Relaxed structures from a DFT study of Al on Hf's site in a stack of monoclinic HfO2(010) between W(110) electrodes with 5.6 more O per nm²

They can include metastable forms and reference structures, such as a clean host or a free molecule. Learned potentials proposed many of the starting structures, and made any amorphous part.

A periodic cell (AlHf55O124W75), relaxed in r2SCAN:
255
Lattice="10.59 0 0 -1.6816 10.0883 0 -0.566 0.2273 30.3975" pbc="T T T"
W 2.951 6.222 -0.003
W 5.689 6.917 0.013
W 10.463 0.118 0.139
W 2.514 0.931 0.053
W 2.664 3.553 0.074
W 0.265 5.547 0.095
W 3.063 8.87 0.081
W 6.4 0.514 2.152
W 9.103 1.187 2.231
W 3.963 2.531 2.238
W 6.657 3.2 2.182
W 9.356 3.866 2.223
W 4.188 5.222 2.206
W 6.889 5.889 2.186
W -1.009 6.574 2.218
W 4.449 7.918 2.156
W 7.157 8.583 2.199
W 1.994 9.916 2.212
W 1.219 1.868 2.276
W 1.456 4.542 2.262
W 1.692 7.224 2.26
W -0.723 9.259 2.263
W 5.165 1.53 4.411
W 5.425 4.21 4.44
W 2.969 6.236 4.433
W 5.672 6.899 4.431
W 3.226 8.933 4.428
W 5.932 9.589 4.435
W 10.322 0.176 4.476
W 2.434 0.855 4.465
W 7.873 2.193 4.456
W -0.027 2.877 4.473
W 2.709 3.546 4.454
W 8.135 4.888 4.473
W 0.238 5.558 4.506
W 8.384 7.57 4.465
W 0.494 8.246 4.47
W 2.028 9.938 6.647
W 6.388 0.508 6.686
W 9.123 1.202 6.724
W 1.208 1.856 6.667
W 3.92 2.536 6.653
W 6.64 3.226 6.681
W 1.452 4.546 6.671
W 4.197 5.207 6.674
W 6.901 5.88 6.683
W 1.759 7.265 6.688
W 4.437 7.91 6.678
W 7.171 8.602 6.691
W -0.733 9.251 6.735
W 9.353 3.882 6.776
W -1 6.555 6.793
W 5.19 1.56 8.79
W 2.649 3.452 8.831
W 2.903 6.178 8.832
W 5.612 6.975 8.768
W 0.655 8.322 8.801
W 5.898 9.637 8.813
W 10.38 0.228 8.941
W 2.402 0.844 8.866
W 7.805 2.176 8.896
W 0.37 5.547 8.938
W 0.06 2.9 9.022
W 5.253 4.239 8.962
W 7.963 4.863 8.987
W 8.231 7.558 9.029
W 3.184 8.961 9.054
O -0.439 7.17 10.12
O 4.949 8.373 10.195
O -0.747 4.517 10.289
O 4.734 5.855 10.344
O 8.271 8.988 10.542
O 7.889 0.77 10.593
O 7.808 3.385 10.612
O 3.81 3.524 10.555
O 5.169 0.693 10.677
O 1.905 5.896 10.688
O 7.701 6.242 10.72
O -0.126 1.618 10.761
O 1.976 8.551 10.751
O 2.434 1.033 10.922
Hf 6.547 2.029 11.569
Hf 5.962 7.137 11.674
Hf 0.741 7.206 11.81
Hf 9.357 0.102 12.026
Al 1.313 1.996 11.963
Hf 3.222 4.829 11.964
Hf 8.442 4.794 12.039
Hf 2.164 10.143 12.119
O 1.507 3.715 12.513
O 6.033 8.904 12.639
O 6.674 3.838 12.7
O 0.61 8.898 12.863
O -0.685 6.182 12.954
O 4.602 6.242 12.954
O 0.146 1.235 13.182
O 5.344 1.258 13.155
O 7.996 1.322 13.158
O 1.953 6.212 13.227
O 7.226 6.248 13.212
O 2.668 1.311 13.355
O 3.27 8.848 13.446
O 9.411 3.76 13.493
O 8.523 8.897 13.519
O 4.038 3.841 13.576
Hf 0.545 4.805 14.156
Hf 5.792 4.871 14.223
Hf 4.958 9.916 14.154
Hf -0.368 9.943 14.315
Hf 3.222 7.172 14.645
Hf 8.508 7.169 14.636
Hf 4.041 2.119 14.721
Hf 9.33 2.09 14.686
O 4.994 8.182 15.241
O 0.539 3.118 15.282
O 5.808 3.159 15.329
O -0.356 8.171 15.333
O 7.916 0.702 15.665
O -0.848 5.717 15.686
O 1.782 5.735 15.688
O 4.429 5.777 15.734
O 7.079 5.753 15.701
O -0.038 0.715 15.81
O 2.62 0.699 15.784
O 5.284 0.693 15.766
O 2.32 8.194 16.124
O 7.611 8.189 16.142
O 8.459 3.148 16.153
O 3.155 3.155 16.201
Hf 6.705 2.088 16.819
Hf 0.573 7.115 16.802
Hf 5.866 7.146 16.803
Hf 1.406 2.107 16.861
Hf 8.445 4.9 17.234
Hf 3.148 4.912 17.251
Hf 2.309 9.932 17.26
Hf 7.594 9.923 17.268
O 6.707 3.843 17.898
O 1.397 3.86 17.902
O 0.574 8.87 17.909
O 5.842 8.892 17.883
O -0.728 6.275 18.25
O 0.123 1.231 18.309
O 5.417 1.24 18.283
O 4.579 6.285 18.265
O 2.77 1.238 18.379
O 8.065 1.232 18.362
O 1.931 6.293 18.352
O 7.223 6.288 18.356
O 9.336 3.844 18.739
O 4.05 3.857 18.749
O 3.218 8.893 18.752
O 8.494 8.889 18.757
Hf 0.487 4.89 19.41
Hf 5.799 4.891 19.405
Hf -0.331 9.928 19.415
Hf 4.957 9.944 19.417
Hf 3.211 7.16 19.844
Hf 4.049 2.116 19.851
Hf 9.344 2.114 19.862
Hf 8.497 7.155 19.855
O 0.494 3.153 20.49
O 5.793 3.161 20.505
O -0.343 8.196 20.495
O 4.967 8.209 20.496
O 1.778 5.776 20.847
O 2.627 0.707 20.874
O 7.922 0.72 20.892
O -0.864 5.764 20.944
O 4.436 5.778 20.946
O 7.073 5.784 20.873
O -0.023 0.725 20.995
O 5.279 0.727 20.967
O 3.123 3.16 21.307
O 8.428 3.166 21.329
O 2.309 8.216 21.331
O 7.617 8.216 21.363
Hf 1.403 2.094 22.014
Hf 6.703 2.113 22.021
Hf 0.575 7.15 21.995
Hf 5.873 7.18 22.01
Hf 3.15 4.906 22.405
Hf 8.444 4.912 22.443
Hf 2.328 9.952 22.447
Hf 7.602 9.951 22.483
O 1.411 3.849 23.056
O 6.71 3.854 23.099
O 0.574 8.886 23.12
O 5.861 8.908 23.132
O 0.121 1.22 23.548
O 2.775 1.254 23.485
O 5.423 1.251 23.509
O -0.719 6.318 23.462
O 1.952 6.307 23.479
O 4.594 6.324 23.47
O 8.06 1.249 23.569
O 7.242 6.31 23.551
O 9.341 3.843 23.881
O 4.077 3.879 23.856
O 3.234 8.902 23.932
O 8.485 8.894 23.996
Hf 0.506 4.91 24.535
Hf 5.817 4.944 24.564
Hf -0.343 9.891 24.585
Hf 4.94 9.937 24.647
Hf 3.976 2.175 25.006
Hf 3.257 7.149 25.028
Hf 9.276 2.144 25.083
Hf 8.52 7.161 25.116
O 0.397 3.203 25.637
O 5.635 3.299 25.742
O 4.944 8.229 25.793
O -0.383 8.252 25.831
O 1.856 5.761 25.932
O 2.532 0.77 25.955
O 7.813 0.765 26.109
O -0.797 5.765 26.067
O 4.498 5.793 26.131
O 7.141 5.765 26.053
O 5.175 0.889 26.283
O 2.953 3.215 26.361
O 8.207 3.252 26.381
O 2.27 8.307 26.394
O -0.203 0.864 26.509
O 7.504 8.259 26.575
Hf 0.769 7.01 27.141
Hf 5.954 6.993 27.214
Hf 1.22 2.341 27.294
Hf 6.566 2.345 27.251
Hf 2.03 10.007 27.439
Hf 3.489 4.717 27.698
Hf 8.838 4.781 27.713
Hf 7.346 9.953 27.67
O -0.522 3.183 28.3
O 2.427 6.359 28.407
O 2.314 1.059 28.457
O 1.91 3.8 28.504
O -0.248 5.953 28.494
O 7.495 1.076 28.65
O 4.796 3.073 28.555
O 1.001 8.578 28.607
O 7.29 3.727 28.715
O 5.05 5.804 28.699
O 7.652 6.358 28.651
O 5.771 8.479 28.689
O -1.82 9.048 29.028
O 3.369 10.277 29.033
W -0.529 3.023 30.291
W -0.097 8.502 30.341
W 5.442 9.833 30.292
W 4.608 1.806 30.363
W 7.442 2.381 30.388
W 4.835 4.421 30.365
W 7.585 5.069 30.385
W 7.862 7.694 30.369

A periodic cell (AlHf55O124W75), relaxed in r2SCAN:
255
Lattice="10.59 0 0 -1.6816 10.0883 0 -0.566 0.2273 30.3975" pbc="T T T"
W 2.963 6.214 -0.002
W 5.692 6.909 0.01
W 10.472 0.111 0.141
W 2.525 0.924 0.054
W 2.676 3.544 0.076
W 0.275 5.54 0.097
W 3.072 8.861 0.08
W 6.413 0.501 2.154
W 9.115 1.173 2.231
W 3.974 2.517 2.24
W 6.669 3.188 2.177
W 9.369 3.855 2.223
W 4.201 5.21 2.205
W 6.901 5.878 2.182
W -0.994 6.561 2.218
W 4.462 7.906 2.159
W 7.169 8.569 2.197
W 2.006 9.902 2.215
W 1.23 1.854 2.278
W 1.467 4.528 2.261
W 1.705 7.211 2.261
W -0.71 9.247 2.262
W 5.18 1.511 4.408
W 2.72 3.526 4.449
W 5.44 4.196 4.429
W 2.981 6.217 4.43
W 5.688 6.886 4.435
W 3.238 8.915 4.433
W 5.939 9.574 4.444
W 10.334 0.162 4.481
W 2.446 0.835 4.468
W 7.884 2.181 4.452
W -0.01 2.86 4.473
W 8.151 4.875 4.461
W 0.251 5.54 4.506
W 8.398 7.56 4.46
W 0.511 8.229 4.474
W 3.936 2.502 6.636
W 6.402 0.479 6.695
W 9.131 1.185 6.721
W 1.231 1.85 6.677
W 6.659 3.199 6.66
W 1.473 4.526 6.679
W 4.199 5.18 6.652
W 6.923 5.872 6.668
W 1.776 7.237 6.7
W 4.451 7.881 6.691
W 7.182 8.584 6.707
W -0.72 9.236 6.734
W 2.055 9.915 6.65
W 9.365 3.871 6.76
W -0.985 6.546 6.783
W 5.169 1.589 8.828
W 5.33 4.211 8.828
W 5.618 6.926 8.786
W 0.678 8.295 8.791
W 5.902 9.607 8.821
W 10.396 0.219 8.925
W 2.424 0.801 8.887
W 7.801 2.165 8.894
W 2.681 3.404 8.899
W 0.39 5.525 8.949
W 2.936 6.094 8.857
W 0.01 2.881 8.984
W 8.023 4.851 8.986
W 8.239 7.547 9.026
W 3.199 8.941 9.066
O -0.454 7.178 10.106
O 4.954 8.326 10.213
O -0.758 4.519 10.293
O 4.725 5.712 10.372
O 8.296 9.016 10.517
O 7.918 0.776 10.573
O 7.8 3.39 10.608
O 5.18 0.642 10.67
O -0.079 1.68 10.726
O 1.818 5.884 10.675
O 7.674 6.251 10.722
O 1.994 8.498 10.757
O 2.349 0.771 10.896
O 2.751 3.243 10.905
Hf 6.545 2.036 11.552
Hf 5.931 7.132 11.713
Hf 0.697 7.223 11.817
Al 1.486 2.123 11.887
Hf 9.408 0.157 12.014
Hf 3.07 4.847 12.044
Hf 8.418 4.803 12.053
Hf 2.18 10.108 12.12
O 6.056 8.917 12.634
O 6.653 3.851 12.69
O 1.374 3.789 12.771
O 0.649 8.883 12.918
O -0.722 6.221 12.972
O 4.584 6.279 12.988
O 5.358 1.269 13.145
O 8.02 1.332 13.144
O 0.179 1.297 13.155
O 1.938 6.255 13.232
O 7.211 6.262 13.219
O 2.702 1.358 13.287
O 3.297 8.861 13.436
O 8.537 8.936 13.493
O 9.326 3.818 13.561
O 4.04 3.856 13.554
Hf 4.98 9.936 14.139
Hf 0.479 4.86 14.231
Hf 5.778 4.893 14.219
Hf -0.372 9.995 14.284
Hf 8.491 7.214 14.639
Hf 4.042 2.142 14.709
Hf 9.327 2.116 14.688
Hf 3.216 7.206 14.657
O 5.789 3.187 15.332
O -0.383 8.222 15.342
O 4.982 8.214 15.254
O 0.461 3.172 15.368
O 7.913 0.728 15.662
O -0.899 5.788 15.731
O 1.756 5.782 15.709
O 4.408 5.802 15.738
O 7.053 5.782 15.706
O -0.036 0.732 15.806
O 2.62 0.742 15.752
O 5.28 0.721 15.764
O 2.302 8.236 16.122
O 7.587 8.226 16.135
O 3.13 3.194 16.176
O 8.427 3.169 16.162
Hf 6.695 2.114 16.814
Hf 0.547 7.166 16.813
Hf 5.851 7.17 16.806
Hf 1.397 2.135 16.858
Hf 8.423 4.921 17.243
Hf 3.132 4.937 17.255
Hf 2.306 9.966 17.257
Hf 7.589 9.952 17.268
O 1.403 3.878 17.925
O 6.689 3.865 17.906
O 0.566 8.91 17.913
O 5.839 8.916 17.891
O 0.115 1.257 18.312
O 5.411 1.264 18.288
O -0.736 6.304 18.272
O 4.566 6.31 18.27
O 2.766 1.266 18.376
O 8.058 1.256 18.364
O 1.918 6.324 18.358
O 7.21 6.314 18.361
O 4.044 3.879 18.747
O 9.33 3.869 18.743
O 3.211 8.918 18.749
O 8.49 8.912 18.755
Hf 0.481 4.916 19.412
Hf 5.787 4.915 19.408
Hf -0.34 9.957 19.418
Hf 4.951 9.967 19.416
Hf 3.202 7.186 19.843
Hf 4.043 2.14 19.85
Hf 9.337 2.139 19.862
Hf 8.493 7.178 19.856
O 0.481 3.178 20.501
O 5.783 3.185 20.513
O -0.35 8.223 20.501
O 4.958 8.233 20.501
O 2.621 0.731 20.876
O 7.916 0.741 20.895
O 1.772 5.798 20.854
O 4.427 5.802 20.95
O 7.067 5.805 20.878
O -0.03 0.747 20.998
O 5.272 0.75 20.972
O -0.87 5.789 20.954
O 3.115 3.183 21.307
O 8.418 3.188 21.331
O 2.3 8.239 21.333
O 7.61 8.237 21.366
Hf 1.397 2.116 22.014
Hf 6.697 2.132 22.02
Hf 0.569 7.172 21.997
Hf 5.867 7.2 22.009
Hf 3.145 4.926 22.406
Hf 8.439 4.932 22.445
Hf 2.323 9.971 22.449
Hf 7.597 9.97 22.484
O 1.411 3.867 23.062
O 6.708 3.87 23.106
O 0.57 8.905 23.126
O 5.858 8.925 23.136
O 2.772 1.274 23.488
O 5.422 1.268 23.515
O -0.722 6.337 23.47
O 1.948 6.327 23.482
O 4.591 6.34 23.474
O 0.119 1.237 23.553
O 8.056 1.267 23.572
O 7.238 6.328 23.554
O 4.076 3.894 23.857
O 9.34 3.86 23.882
O 3.231 8.92 23.936
O 8.481 8.912 24.003
Hf 0.504 4.927 24.536
Hf 5.814 4.959 24.565
Hf -0.346 9.907 24.59
Hf 4.939 9.951 24.648
Hf 3.979 2.188 25.003
Hf 3.256 7.163 25.028
Hf 9.277 2.159 25.078
Hf 8.519 7.174 25.116
O 0.395 3.219 25.641
O 5.633 3.315 25.751
O 4.944 8.241 25.797
O -0.383 8.266 25.838
O 1.853 5.776 25.933
O 2.537 0.784 25.958
O 7.819 0.777 26.11
O -0.799 5.78 26.073
O 4.494 5.807 26.135
O 7.14 5.777 26.053
O 5.178 0.901 26.287
O 2.953 3.228 26.36
O 8.209 3.263 26.382
O 2.27 8.318 26.399
O -0.195 0.871 26.505
O 7.503 8.269 26.58
Hf 0.769 7.02 27.143
Hf 6.57 2.35 27.249
Hf 5.952 7.001 27.213
Hf 1.228 2.348 27.287
Hf 2.035 10.016 27.442
Hf 3.496 4.72 27.699
Hf 8.845 4.787 27.714
Hf 7.358 9.964 27.668
O -0.515 3.182 28.301
O 2.434 6.359 28.409
O 2.31 1.057 28.457
O 1.919 3.798 28.508
O -0.237 5.95 28.496
O 7.5 1.074 28.648
O 4.803 3.063 28.561
O 1.016 8.58 28.618
O 7.298 3.725 28.72
O 5.062 5.795 28.699
O 7.661 6.357 28.655
O 5.768 8.472 28.698
O -1.812 9.045 29.028
O 3.382 10.268 29.034
W -0.519 3.012 30.287
W -0.091 8.495 30.344
W 5.447 9.828 30.288
W 4.62 1.791 30.365
W 7.459 2.373 30.386
W 4.842 4.41 30.364
W 7.595 5.063 30.386
W 7.874 7.69 30.371

A periodic cell (AlHf55O124W75), relaxed in r2SCAN:
255
Lattice="10.59 0 0 -1.6816 10.0883 0 -0.566 0.2273 30.3975" pbc="T T T"
W 2.524 0.913 0.047
W 5.694 6.89 0.002
W 10.468 0.092 0.134
W 2.676 3.531 0.066
W 0.267 5.519 0.097
W 3.071 8.847 0.072
W 6.417 0.486 2.143
W 9.117 1.156 2.227
W 3.976 2.5 2.232
W 6.672 3.171 2.171
W 9.368 3.833 2.219
W 4.203 5.191 2.199
W 6.904 5.864 2.175
W -0.993 6.544 2.217
W 4.463 7.89 2.151
W 7.17 8.55 2.194
W 2.005 9.889 2.205
W 1.23 1.838 2.265
W 1.471 4.516 2.252
W 1.707 7.194 2.254
W -0.71 9.229 2.256
W 5.187 1.489 4.398
W 7.886 2.159 4.448
W 2.717 3.508 4.442
W 5.449 4.179 4.417
W 2.979 6.199 4.426
W 5.688 6.862 4.43
W 3.248 8.895 4.407
W 5.943 9.553 4.438
W 10.333 0.145 4.473
W 2.444 0.815 4.453
W -0.011 2.846 4.456
W 8.148 4.855 4.46
W 0.243 5.516 4.492
W 8.394 7.541 4.46
W 0.51 8.21 4.463
W 3.968 2.502 6.586
W 2.054 9.88 6.627
W 6.413 0.456 6.69
W 9.122 1.163 6.705
W 1.221 1.824 6.668
W 6.659 3.169 6.68
W 1.476 4.503 6.671
W 4.198 5.155 6.654
W 6.918 5.845 6.665
W 1.762 7.195 6.658
W 4.455 7.859 6.673
W 7.174 8.555 6.716
W -0.743 9.193 6.747
W 9.363 3.841 6.756
W -0.985 6.521 6.782
W 2.508 0.832 8.673
W 5.309 4.178 8.829
W 5.597 6.89 8.793
W 0.628 8.249 8.829
W 5.122 1.537 8.852
W 7.827 2.104 8.913
W 2.677 3.365 8.896
W 0.358 5.517 8.941
W 2.904 6.057 8.859
W 3.197 8.812 8.933
W 5.889 9.617 8.861
W 10.366 0.182 8.971
W 0.008 2.838 8.979
W 8.011 4.824 8.984
W 8.188 7.479 9.043
O -0.108 9.812 10.02
O -0.486 7.123 10.16
O 4.921 8.337 10.192
O -0.725 4.463 10.292
O 4.716 5.73 10.415
O 8.035 8.931 10.546
O 7.811 3.393 10.617
O 7.826 0.788 10.668
O 1.815 5.857 10.684
O 7.673 6.205 10.73
O 4.97 0.98 10.824
O 0.011 1.658 10.808
O 2.105 8.526 10.782
O 2.599 3.079 10.95
Hf 6.501 2.105 11.58
Hf 5.951 7.148 11.698
Hf 0.726 7.223 11.809
Hf 9.363 0.159 12.036
Al 1.326 2.259 12.042
Hf 3.097 4.796 11.957
Hf 8.446 4.802 12.054
Hf 2.308 10.008 12.21
O 6.694 3.868 12.732
O 6.037 8.922 12.675
O 1.376 3.859 12.838
O 0.66 8.902 12.883
O -0.695 6.244 12.985
O 4.614 6.281 13.006
O 2.676 1.321 13.071
O 5.405 1.239 13.246
O 0.151 1.338 13.224
O 8.038 1.34 13.205
O 1.982 6.266 13.219
O 7.232 6.282 13.221
O 4.072 3.829 13.485
O 3.338 8.852 13.473
O 8.537 8.955 13.492
O 9.346 3.838 13.579
Hf 5.789 4.921 14.218
Hf 5.03 9.951 14.198
Hf 0.476 4.921 14.271
Hf -0.378 9.993 14.263
Hf 8.487 7.227 14.644
Hf 9.327 2.144 14.721
Hf 4.051 2.161 14.677
Hf 3.233 7.169 14.671
O 5.753 3.203 15.347
O -0.369 8.233 15.322
O 4.984 8.211 15.292
O 0.451 3.211 15.4
O 7.922 0.744 15.711
O 2.635 0.775 15.663
O -0.902 5.818 15.749
O 1.765 5.803 15.719
O 4.411 5.789 15.747
O 7.055 5.8 15.711
O -0.021 0.743 15.82
O 5.284 0.739 15.797
O 3.125 3.211 16.149
O 2.305 8.246 16.113
O 7.595 8.245 16.141
O 8.401 3.2 16.171
Hf 1.407 2.145 16.849
Hf 6.682 2.137 16.834
Hf 0.551 7.191 16.822
Hf 5.86 7.18 16.827
Hf 3.138 4.934 17.268
Hf 8.422 4.94 17.261
Hf 2.32 9.972 17.253
Hf 7.598 9.97 17.284
O 1.414 3.88 17.933
O 6.686 3.884 17.922
O 0.56 8.936 17.894
O 5.854 8.923 17.912
O 0.122 1.273 18.317
O 2.776 1.274 18.35
O 5.417 1.275 18.308
O -0.729 6.319 18.28
O 4.568 6.315 18.277
O 8.059 1.272 18.377
O 1.921 6.334 18.356
O 7.216 6.327 18.373
O 4.05 3.88 18.747
O 9.335 3.88 18.744
O 3.214 8.926 18.74
O 8.497 8.923 18.763
Hf 0.484 4.924 19.416
Hf 5.786 4.926 19.426
Hf -0.339 9.97 19.42
Hf 4.957 9.977 19.427
Hf 3.202 7.195 19.848
Hf 4.045 2.142 19.853
Hf 9.34 2.149 19.87
Hf 8.498 7.19 19.866
O 0.48 3.189 20.506
O 5.777 3.193 20.523
O -0.342 8.233 20.498
O 4.954 8.24 20.507
O 2.624 0.742 20.864
O 7.919 0.747 20.902
O 1.774 5.805 20.852
O 7.068 5.812 20.884
O -0.026 0.754 20.998
O 5.273 0.755 20.976
O -0.868 5.798 20.957
O 4.426 5.809 20.951
O 3.112 3.19 21.303
O 8.414 3.198 21.329
O 2.298 8.248 21.33
O 7.612 8.246 21.369
Hf 1.399 2.121 22.017
Hf 6.697 2.136 22.028
Hf 0.57 7.177 22.001
Hf 5.868 7.207 22.017
Hf 3.146 4.929 22.409
Hf 8.44 4.937 22.45
Hf 2.325 9.975 22.454
Hf 7.599 9.977 22.489
O 1.412 3.871 23.063
O 6.711 3.873 23.109
O 0.569 8.911 23.125
O 5.859 8.931 23.139
O 2.772 1.279 23.482
O 5.422 1.269 23.517
O -0.722 6.34 23.47
O 1.947 6.332 23.477
O 4.591 6.341 23.472
O 0.119 1.239 23.551
O 8.056 1.272 23.572
O 7.237 6.333 23.553
O 4.076 3.894 23.854
O 9.34 3.86 23.879
O 3.231 8.92 23.933
O 8.479 8.913 24.004
Hf 0.501 4.927 24.538
Hf 5.813 4.959 24.568
Hf -0.35 9.908 24.595
Hf 4.937 9.952 24.655
Hf 3.979 2.188 25.004
Hf 3.254 7.163 25.029
Hf 9.275 2.159 25.081
Hf 8.518 7.175 25.119
O 0.392 3.218 25.639
O 5.63 3.314 25.751
O 4.943 8.239 25.793
O -0.384 8.265 25.837
O 1.852 5.774 25.926
O 2.542 0.781 25.951
O 7.139 5.774 26.046
O 7.822 0.773 26.108
O -0.801 5.778 26.071
O 4.492 5.805 26.131
O 5.179 0.896 26.281
O 2.949 3.226 26.354
O 8.204 3.262 26.378
O 2.269 8.315 26.394
O -0.194 0.863 26.496
O 7.501 8.266 26.579
Hf 0.769 7.014 27.144
Hf 5.952 6.995 27.213
Hf 1.224 2.343 27.287
Hf 6.567 2.347 27.251
Hf 2.034 10.011 27.44
Hf 3.499 4.712 27.697
Hf 8.848 4.779 27.714
Hf 7.36 9.959 27.669
O -0.517 3.169 28.294
O 2.305 1.046 28.447
O 2.438 6.352 28.4
O 1.918 3.794 28.501
O -0.23 5.937 28.493
O 7.497 1.063 28.641
O 4.803 3.048 28.552
O 7.663 6.35 28.645
O 1.018 8.571 28.614
O 7.296 3.718 28.718
O 5.071 5.778 28.69
O 5.753 8.46 28.691
O -1.809 9.032 29.022
O 3.38 10.256 29.027
W -0.521 2.997 30.285
W -0.089 8.483 30.342
W 5.457 9.813 30.285
W 4.619 1.778 30.361
W 7.458 2.359 30.379
W 4.843 4.398 30.36
W 7.6 5.054 30.38
W 2.406 6.43 30.388
W 7.878 7.677 30.367
